Relaxed structures from a DFT study of an O vacancy near the interface of amorphous HfO2 on amorphous In3GaZn2O8

They can include metastable forms and reference structures, such as a clean host or a free molecule. Learned potentials proposed many of the starting structures, and made any amorphous part.

A periodic cell (Ga20Hf80In60O319Zn40, charge +2), relaxed in HSE06:
519
Lattice="11 11 0 -11 11 0 0 0 26.6804" pbc="T T T"
O 2.454 11.676 0.012
O 7.928 11.957 0.013
In 1.477 9.585 0.118
O -5.856 14.531 0.14
O 4.137 6.179 0.309
O 4.356 16.741 0.316
In 1.718 20.184 0.258
O -5.987 11.013 0.517
O 5.085 11.09 0.646
O -7.51 8.259 0.707
Ga 0.807 15.072 0.739
Ga 0.87 4.078 0.761
O -0.611 16.282 0.804
O -0.384 5.475 0.918
In -1.348 1.853 0.957
O 0.444 7.931 0.989
Zn -5.996 12.832 1.101
In -1.472 12.914 1.053
O 0.454 18.661 1.091
Zn 5.035 12.972 1.174
O -3.927 5.324 1.43
Zn -4.067 7.403 1.407
Zn 6.885 7.419 1.394
O -3.573 9.676 1.443
O -3.991 16.392 1.423
O -2.104 7.373 1.51
O 7.389 9.675 1.535
O -2.142 18.376 1.581
In -1.385 9.404 1.773
In -1.402 20.407 1.814
O 0.635 2.577 1.9
In -9.123 11.89 1.933
O 1.936 16.061 1.944
O 0.691 21.138 1.881
O 1.976 5.047 2.007
In -6.148 9.502 1.953
O 0.734 10.307 1.974
O 0.544 13.66 1.953
In 5.056 9.615 2.1
In 1.899 12.05 2.102
Zn -5.149 15.051 2.148
In 3.692 17.52 2.087
In -2.045 5.314 2.346
In 3.713 6.388 2.276
Ga 0.749 6.529 2.266
Zn 7.268 11.514 2.261
Zn -3.793 11.365 2.364
O -4.524 13.227 2.433
In -2.127 16.296 2.352
Ga 0.791 17.452 2.45
O -1.767 11.407 2.47
O 9.266 11.423 2.486
O -7.456 13.085 2.459
O 3.586 13.22 2.539
O 6.485 13.35 2.532
Zn 6.022 15.198 2.544
O -5.596 7.625 2.741
O -1.782 3.243 2.755
O 5.339 7.651 2.752
O -1.894 14.235 2.791
O -7.901 10.37 2.917
O 3.211 10.4 2.91
O 2.165 7.485 3.018
Zn 3.062 3.723 3.335
Zn 3.043 14.886 3.339
O 2.165 18.349 3.291
O 4.692 4.937 3.436
O 4.628 16.078 3.468
O -0.449 6.092 3.597
O -5.25 10.669 3.566
O 5.862 10.82 3.636
O -0.492 16.937 3.631
In 1.57 9.299 3.684
In 1.532 20.23 3.72
O -0.739 9.133 3.863
Zn -6.82 11.779 3.878
Zn 4.257 11.885 3.892
O -0.736 20.089 3.894
In 0.041 3.336 3.998
Zn -3.331 13.466 3.969
Zn 7.824 13.466 4.003
In -0.007 14.424 4.013
O -3.065 5.642 4.226
O 0.689 1.26 4.298
O 0.687 12.318 4.285
O -3.066 16.662 4.276
In -1.052 11.149 4.511
In 9.96 11.116 4.545
In -5.232 6.625 4.678
In 5.82 6.564 4.675
In -1.74 7.421 4.667
In -1.763 18.392 4.685
O 1.874 3.981 4.78
O -3.707 8.118 4.847
O 7.273 8.134 4.813
O 1.842 15.044 4.79
O -3 11.692 4.927
O 8.06 11.72 4.983
In -4.362 9.942 5.347
In 6.669 9.961 5.377
O -7.525 12.313 5.529
O 3.459 12.311 5.529
O -1.173 3.695 5.616
O 3.818 6.891 5.592
O 1.849 9.244 5.717
O -3.93 14.111 5.7
O 7.084 14.123 5.698
O -1.185 14.693 5.659
O 3.841 17.928 5.697
O -9.159 9.287 5.761
Ga -2.892 4.683 5.851
Ga -2.89 15.657 5.88
In 2.613 5.252 6.249
O -4.657 5.546 6.345
O -6.256 9.717 6.342
O 4.746 9.698 6.321
In -9.465 12.103 6.271
In 1.525 12.154 6.263
In 2.613 16.292 6.261
O -4.663 16.529 6.374
Ga 3.364 8.445 6.496
Ga -7.646 8.483 6.545
O -0.33 11.038 6.508
O 10.667 11.013 6.541
O -1.098 7.93 6.552
O -1.106 18.911 6.561
Ga -6.736 11.408 6.948
Ga 4.251 11.387 6.933
Zn -5.48 14.596 6.909
Zn 5.524 14.608 6.885
Zn 0.328 9.168 6.965
In -3.366 12.432 6.956
In 7.628 12.45 6.983
Zn 0.317 20.151 7.002
O -3.54 10.37 7.209
O 7.473 10.375 7.233
O -2.161 5.307 7.448
O -5.423 12.577 7.411
O 5.565 12.566 7.389
O 3.856 4.281 7.521
O 1.023 5.507 7.484
O 3.854 15.275 7.505
O -2.177 16.3 7.478
O 1.02 16.523 7.503
In -0.415 3.964 7.663
In -0.412 14.973 7.688
O 0.862 2.245 7.919
Ga -1.839 7.041 7.941
O -8.267 11.269 7.926
O 2.72 11.265 7.91
O 0.859 13.255 7.928
Ga -1.845 18.033 7.96
O -1.896 2.318 8.072
O -1.907 13.306 8.068
Zn -4.634 6.063 8.171
O 2.828 8.093 8.226
Zn -4.628 17.047 8.198
O 2.82 19.107 8.268
In -0.693 11.567 8.565
In 10.307 11.569 8.577
O -3.451 7.554 8.735
O 7.543 7.552 8.745
O -4.657 15.079 8.825
O 6.347 15.088 8.803
O 0.477 9.755 8.85
O 0.475 20.753 8.881
Zn 1.479 6.714 8.98
Zn 1.473 17.721 9.006
In -3.957 9.658 9.091
In 7.04 9.651 9.104
O -0.579 7.016 9.288
O -0.588 18.017 9.307
Zn -5.558 12.329 9.435
Zn 5.436 12.327 9.415
Zn -8.868 12.927 9.369
Zn 2.137 12.924 9.369
In -8.389 9.78 9.546
In 2.609 9.77 9.521
In 4.314 4.461 9.578
O -5.967 10.395 9.568
O 5.03 10.392 9.564
In 4.318 15.465 9.559
In -2.965 3.372 9.747
O -1.954 10.039 9.732
O -3.69 12.253 9.724
O 7.306 12.27 9.708
O -0.951 4.237 9.792
O -5.724 6.418 9.827
O 5.274 6.414 9.841
O 9.04 10.039 9.75
In -2.966 14.354 9.753
O -0.957 15.233 9.801
O -7.01 13.448 9.89
O 3.994 13.453 9.883
O 2.661 5.656 10.258
Ga -0.496 8.796 10.254
O 2.666 16.653 10.259
Ga -0.5 19.796 10.279
O -0.567 1.193 10.524
O -0.562 12.193 10.514
O 1.335 8.041 10.704
O 2.324 11.436 10.738
O 1.324 19.029 10.731
Ga -1.191 5.901 10.779
O -8.685 11.444 10.751
Ga -1.199 16.899 10.794
In -3.99 7.049 10.985
In 7.009 7.046 10.999
In 3.78 7.181 11.132
In 3.781 18.181 11.128
O 1.656 2.962 11.194
O -2.984 5.265 11.159
O -4.35 9.064 11.159
O 6.638 9.06 11.164
In -2.461 11.578 11.249
In 8.523 11.59 11.246
O 1.659 13.96 11.188
O -2.987 16.261 11.171
O -1.83 7.658 11.32
O -1.838 18.657 11.34
O -7.419 9.146 11.533
O 3.576 9.145 11.533
Ga -5.83 10.127 11.529
Ga 5.162 10.13 11.527
In -0.384 3.026 11.577
In -0.379 14.023 11.576
O -2.478 2.707 11.764
Zn 0.767 11.379 11.848
O -2.474 13.699 11.769
Zn -10.243 11.376 11.857
In -7.441 12.912 11.926
In 3.567 12.917 11.92
O 4.048 4.067 12.098
In 2.033 4.782 12.114
O -0.198 9.685 12.082
O 4.05 15.065 12.101
In 2.037 15.78 12.115
O -0.199 20.681 12.104
O -0.121 5.231 12.174
O -5.574 11.881 12.216
O 5.43 11.883 12.21
O -0.123 16.224 12.179
O -5.596 6.743 12.538
O 5.405 6.743 12.546
In 1.312 8.318 12.782
In 1.31 19.306 12.804
Zn -2.952 4.21 12.897
Zn -2.95 15.197 12.906
O -2.939 10.697 13.018
O 8.053 10.701 13.012
In -1.884 8.796 13.076
In -1.884 19.799 13.094
O -0.167 1.52 13.16
O 2.595 6.598 13.179
O -0.163 12.523 13.152
O 2.598 17.591 13.187
Ga 4.984 5.087 13.264
Ga 4.98 16.092 13.265
O -8.378 12.01 13.572
O 2.621 12.011 13.56
O -5.798 9.861 13.676
O 5.205 9.863 13.666
O -4.607 15.08 13.797
O 6.392 15.078 13.787
O -0.307 7.49 13.863
O -0.311 18.477 13.875
O 1.241 3.944 13.966
Zn -5.131 8.052 13.965
Zn 5.872 8.055 13.963
O 1.245 14.935 13.959
O -3.274 7.733 14.078
O 7.728 7.755 14.115
Hf -4.645 11.423 14.197
Hf 6.367 11.416 14.195
Zn -7.63 10.364 14.334
Zn 3.377 10.367 14.316
O -1.814 4.614 14.415
Hf -0.029 5.584 14.38
O -1.82 15.607 14.428
Hf -0.034 16.568 14.381
Hf 1.196 2.038 14.685
O 2.222 8.771 14.656
Zn 9.797 11.739 14.698
Zn -1.223 11.765 14.674
Hf 1.2 13.036 14.684
O 2.226 19.764 14.671
O 4.316 5.295 14.998
O 4.322 16.291 15.002
O -5.801 12.925 15.094
O 5.198 12.916 15.092
Hf 3.137 6.987 15.324
Hf 3.132 17.981 15.342
O -10.497 10.965 15.401
O 0.479 10.972 15.371
O 8.087 11.429 15.379
O -2.932 11.472 15.367
Zn -2.721 6.696 15.541
O 4.885 7.985 15.65
Zn -2.715 17.701 15.567
O -0.56 2.45 15.66
O -6.116 7.974 15.655
O -0.552 13.464 15.655
O 1.48 5.936 15.838
Hf -5.182 14.894 15.768
Hf 5.819 14.877 15.754
O 1.481 16.908 15.833
O -5.126 10.782 16.198
O 5.877 10.773 16.18
O -8.534 13.378 16.242
O -1.003 5.947 16.265
O -7.872 10.718 16.294
O 3.11 10.726 16.269
O 2.456 13.371 16.257
O -0.997 16.939 16.272
Hf -1.757 3.867 16.426
O -4.04 5.425 16.373
O -3.525 13.805 16.387
O 7.483 13.786 16.372
Hf -1.756 14.862 16.446
O -4.052 16.442 16.392
Hf 1.354 9.752 16.628
Hf -9.624 9.741 16.671
Hf -6.66 12.221 16.848
Hf 4.338 12.204 16.845
O -3.387 7.921 17.036
O 7.644 7.92 17.075
Hf -5.209 8.929 17.185
Hf 5.823 8.935 17.171
O 2.517 7.834 17.277
O -0.206 8.295 17.338
Hf -3.236 11.912 17.297
Hf 7.784 11.899 17.299
O 4.679 14.385 17.341
O 2.498 18.821 17.288
O -6.315 14.385 17.353
O -0.197 19.287 17.38
O 0.126 4.103 17.603
O -1.554 10.688 17.632
O 0.12 15.108 17.628
Hf 0.637 17.413 17.646
Hf 0.628 6.426 17.656
O 9.478 10.672 17.66
Hf 1.993 3.305 17.918
Hf 1.996 14.309 17.931
O -2.391 4.629 18.216
O -1.763 13.079 18.231
O -2.394 15.649 18.237
O -1.767 2.054 18.255
Hf -3.93 6.017 18.328
Hf -1.979 8.806 18.286
O 5.932 12.264 18.331
Hf -1.953 19.801 18.335
O -5.701 7.378 18.418
O 5.281 7.364 18.367
O 1.265 10.681 18.432
O -5.06 12.274 18.351
Hf -3.941 17.02 18.355
O -6.526 9.881 18.526
O 4.494 9.888 18.476
O -3.799 10.008 18.503
O 7.231 10.026 18.505
O -9.707 10.673 18.481
O 2.189 5.171 18.722
O -7.644 12.897 18.693
O 3.38 12.903 18.719
O 2.167 16.181 18.72
O 0.882 2.125 19.14
O 0.9 13.115 19.137
Hf -0.521 0.548 19.231
Hf 3.572 8.109 19.234
Hf -0.536 11.561 19.201
Hf -0.972 3.65 19.428
Hf -7.4 8.125 19.369
Hf 5.236 14.014 19.427
Hf -0.981 14.677 19.444
O -5.068 15.84 19.358
O 5.982 15.811 19.356
O -0.348 5.829 19.502
O -2.646 7.176 19.459
Hf -5.767 14.004 19.455
O -0.337 16.898 19.515
O -2.686 18.202 19.523
O 1.426 7.663 19.663
O 1.493 18.724 19.77
O -1.006 9.49 19.934
Hf -5.136 10.683 20.003
Hf 5.919 10.721 20.002
O -0.976 20.482 19.993
Hf -8.503 11.669 20.09
Hf 2.465 11.663 20.067
O 6.761 13.356 20.531
O -4.189 13.519 20.548
Hf 1.495 5.758 20.616
O 2.675 9.65 20.604
Hf 1.508 16.782 20.636
O 3.617 17.538 20.645
O -1.186 1.918 20.721
O -2.326 4.452 20.728
O 3.591 6.668 20.707
O -8.285 9.704 20.749
O -6.482 12.047 20.738
O -1.18 12.934 20.686
O 5.118 9.013 20.789
O 4.447 11.886 20.841
O -2.293 15.523 20.761
O -5.929 9.014 20.908
O 0.466 3.973 21.031
O -10.359 11.182 21.01
O 0.624 11.154 20.974
O 0.473 14.995 21.024
Hf -1.732 6.298 21.112
Hf 0.661 9.041 21.107
Hf -1.713 17.366 21.132
O 4.278 14.629 21.153
O -6.736 14.706 21.185
Hf 0.696 20.077 21.202
O -3.697 10.66 21.336
O 7.303 10.614 21.405
O -8.693 12.917 21.731
O 2.273 12.881 21.733
O 0.081 6.951 21.854
O 0.085 17.991 21.9
O -3.022 7.553 22.049
Hf 7.455 14.432 21.993
Hf -3.539 14.549 22.039
Hf 0.323 2.131 22.065
Hf 0.289 13.147 22.071
Hf 4.327 5.455 22.21
Hf 4.372 16.465 22.212
O -2.951 18.615 22.17
Hf 3.862 9.094 22.325
O -4.616 5.145 22.4
O -4.65 16.271 22.435
O 2.228 5.583 22.511
O 2.244 16.634 22.535
Hf -7.105 9.115 22.58
Hf -2.868 9.475 22.582
O -0.851 9.36 22.661
Hf 8.155 9.537 22.733
Hf -6.851 13.125 22.684
Hf 4.118 13.116 22.652
O 1.923 8.567 22.768
O 1.946 19.558 22.832
O -0.83 20.435 22.823
O -2.155 5.336 23.059
O -6.785 11.011 23.117
O -2.182 16.322 23.122
O -2.189 2.596 23.324
O -6.225 7.329 23.253
O 4.654 7.519 23.35
O 6.141 13.299 23.269
O -4.816 13.383 23.286
O -2.099 13.615 23.259
O 4.105 10.711 23.368
O 3.999 15.012 23.621
O 0.596 0.664 23.738
O 4.045 4.057 23.718
O 0.492 11.702 23.681
O 0.372 3.216 23.812
Hf -3.75 6.55 23.778
Hf 1.293 6.862 23.76
O 0.426 14.256 23.812
Hf -3.713 17.58 23.826
Hf 1.337 17.86 23.819
O -3.766 8.622 24.219
O -2.428 10.871 24.153
O 7.204 8.63 24.347
O 8.557 10.908 24.323
Hf -0.554 10.176 24.533
O 3.181 12.761 24.521
Hf -1.32 4.208 24.558
Hf -3.427 12.669 24.631
O -7.792 12.784 24.571
Hf -1.25 15.163 24.558
Hf 7.47 12.721 24.724
Hf -0.511 21.264 24.712
O -7.256 9.164 24.83
O -0.058 5.857 24.881
O -0.106 16.912 24.884
O -5.246 5.778 24.992
O 5.723 5.866 25.043
O 2.807 6.344 24.966
O -4.876 11.229 24.963
O 6.076 11.194 25.016
O 0.453 8.421 25.082
O 2.799 17.303 25.051
O 0.554 19.508 25.25
Hf 1.162 1.917 25.252
Hf -6.895 11.073 25.257
Hf 1.182 12.825 25.271
O -2.568 6.233 25.442
Hf 4.086 11.141 25.436
O -2.984 3.499 25.543
Hf 4.468 7.5 25.47
O -2.988 14.491 25.476
O -2.637 17.277 25.536
Hf 3.813 4.521 25.643
Hf -6.498 7.37 25.574
Hf 3.811 15.333 25.584
O 3.312 9.232 25.771
Hf -3.703 9.879 26.045
O -1.737 9.145 26.149
Hf 7.276 9.932 26.127
O 0.091 11.218 26.138
O -0.175 0.616 26.197
O -0.402 3.17 26.232
O 2.17 3.568 26.23
O -0.435 13.904 26.185
O 2.087 14.559 26.208
Zn -4.294 4.672 26.337
Hf -0.957 7.137 26.28
O 5.226 14.137 26.347
Zn -4.137 15.788 26.276
O -1.719 20.164 26.265
Hf -0.972 18.101 26.374
O -4.952 8.296 26.542
O -8.643 11.252 26.502
O -2.941 11.934 26.548
O 5.838 8.452 26.671
